Relaxed structures: PbTl2Se2O8

In PbTl2Se2O8, every Pb atom was replaced by Ge or Sn. Each began in the structure of PbTl2Se2O8, and the atoms and the lattice relaxed within its symmetry.

PbTl2Se2O8 (R-3m), relaxed in r2SCAN (our DFT code):
{"group": "R-3m", "cell": {"a": 5.781, "c": 22.226}, "sites": [["O", "6c", 0, 0, 0.3217], ["O", "18h", 0.0221, 0.511, 0.246], ["Pb", "3a", 0, 0, 0], ["Se", "6c", 0, 0, 0.3955], ["Tl", "6c", 0, 0, 0.2018]]}

PbTl2Se2O8 (R-3m), relaxed in LDA (VASP):
{"group": "R-3m", "cell": {"a": 5.652, "c": 21.517}, "sites": [["O", "6c", 0, 0, 0.3199], ["O", "18h", 0.013, 0.5065, 0.2436], ["Pb", "3a", 0, 0, 0], ["Se", "6c", 0, 0, 0.3968], ["Tl", "6c", 0, 0, 0.1991]]}

PbTl2Se2O8 (R-3m), relaxed in TM (VASP):
{"group": "R-3m", "cell": {"a": 5.705, "c": 22.122}, "sites": [["O", "6c", 0, 0, 0.3219], ["O", "18h", 0.0147, 0.5073, 0.2436], ["Pb", "3a", 0, 0, 0], ["Se", "6c", 0, 0, 0.3972], ["Tl", "6c", 0, 0, 0.1999]]}

PbTl2Se2O8 (R-3m), relaxed in WC (SIESTA):
{"group": "R-3m", "cell": {"a": 5.737, "c": 22.263}, "sites": [["O", "6c", 0, 0, 0.3211], ["O", "18h", 0.0088, 0.5044, 0.2429], ["Pb", "3a", 0, 0, 0], ["Se", "6c", 0, 0, 0.3973], ["Tl", "6c", 0, 0, 0.2014]]}

GeTl2Se2O8 (R-3m), unstable to distortion according to a learned potential, relaxed in PBEsol (our DFT code) (doubtful: two programs disagree under PBEsol):
{"group": "R-3m", "cell": {"a": 5.611, "c": 22.15}, "sites": [["Ge", "3a", 0, 0, 0], ["O", "6c", 0, 0, 0.3142], ["O", "18h", 0.0094, 0.5047, 0.2532], ["Se", "6c", 0, 0, 0.388], ["Tl", "6c", 0, 0, 0.2016]]}

SnTl2Se2O8 (R-3m), unstable to distortion according to a learned potential, relaxed in PBEsol (our DFT code):
{"group": "R-3m", "cell": {"a": 5.721, "c": 22.099}, "sites": [["O", "6c", 0, 0, 0.3193], ["O", "18h", 0.0163, 0.5081, 0.2473], ["Se", "6c", 0, 0, 0.3938], ["Sn", "3a", 0, 0, 0], ["Tl", "6c", 0, 0, 0.2019]]}

SnTl2Se2O8 (R-3m), unstable to distortion according to a learned potential, relaxed in LDA (VASP):
{"group": "R-3m", "cell": {"a": 5.628, "c": 21.49}, "sites": [["O", "6c", 0, 0, 0.3183], ["O", "18h", 0.0111, 0.5055, 0.2454], ["Se", "6c", 0, 0, 0.395], ["Sn", "3a", 0, 0, 0], ["Tl", "6c", 0, 0, 0.1989]]}

SnTl2Se2O8 (R-3m), unstable to distortion according to a learned potential, relaxed in TM (VASP):
{"group": "R-3m", "cell": {"a": 5.672, "c": 22.114}, "sites": [["O", "6c", 0, 0, 0.32], ["O", "18h", 0.0123, 0.5062, 0.2456], ["Se", "6c", 0, 0, 0.3951], ["Sn", "3a", 0, 0, 0], ["Tl", "6c", 0, 0, 0.1999]]}

SnTl2Se2O8 (R-3m), unstable to distortion according to a learned potential, relaxed in WC (SIESTA):
{"group": "R-3m", "cell": {"a": 5.707, "c": 22.247}, "sites": [["O", "6c", 0, 0, 0.3193], ["O", "18h", 0.0065, 0.5032, 0.2449], ["Se", "6c", 0, 0, 0.3953], ["Sn", "3a", 0, 0, 0], ["Tl", "6c", 0, 0, 0.2013]]}
